Relaxed crystal structures

Ca3Ni4Ga4 (I-43m), relaxed in r2SCAN:
{"group": "I-43m", "cell": {"a": 7.326}, "sites": [["Ca", "6b", 0, 0.5, 0.5], ["Ni", "8c", 0.1226, 0.1226, 0.1226], ["Ga", "8c", 0.3053, 0.3053, 0.3053]]}

Ca3Pd4Tl4 (I-43m), relaxed in r2SCAN:
{"group": "I-43m", "cell": {"a": 8.212}, "sites": [["Ca", "6b", 0, 0.5, 0.5], ["Pd", "8c", 0.1226, 0.1226, 0.1226], ["Tl", "8c", 0.3039, 0.3039, 0.3039]]}

Ca3Ni4In4 (I-43m), relaxed in r2SCAN:
{"group": "I-43m", "cell": {"a": 7.739}, "sites": [["Ca", "6b", 0, 0.5, 0.5], ["Ni", "8c", 0.1134, 0.1134, 0.1134], ["In", "8c", 0.2983, 0.2983, 0.2983]]}

Ca3Pt4In4 (I-43m), relaxed in r2SCAN:
{"group": "I-43m", "cell": {"a": 8.113}, "sites": [["Ca", "6b", 0, 0.5, 0.5], ["Pt", "8c", 0.1268, 0.1268, 0.1268], ["In", "8c", 0.3069, 0.3069, 0.3069]]}

Ca3Cu4Cd4 (I-43m), relaxed in r2SCAN:
{"group": "I-43m", "cell": {"a": 7.846}, "sites": [["Ca", "6b", 0, 0.5, 0.5], ["Cu", "8c", 0.1121, 0.1121, 0.1121], ["Cd", "8c", 0.2953, 0.2953, 0.2953]]}

Ca3Pd4Ga4 (I-43m), relaxed in r2SCAN:
{"group": "I-43m", "cell": {"a": 7.7}, "sites": [["Ca", "6b", 0, 0.5, 0.5], ["Pd", "8c", 0.1346, 0.1346, 0.1346], ["Ga", "8c", 0.3132, 0.3132, 0.3132]]}

Ca3Pd4In4 (I-43m), relaxed in r2SCAN:
{"group": "I-43m", "cell": {"a": 8.106}, "sites": [["Ca", "6b", 0, 0.5, 0.5], ["Pd", "8c", 0.1261, 0.1261, 0.1261], ["In", "8c", 0.307, 0.307, 0.307]]}
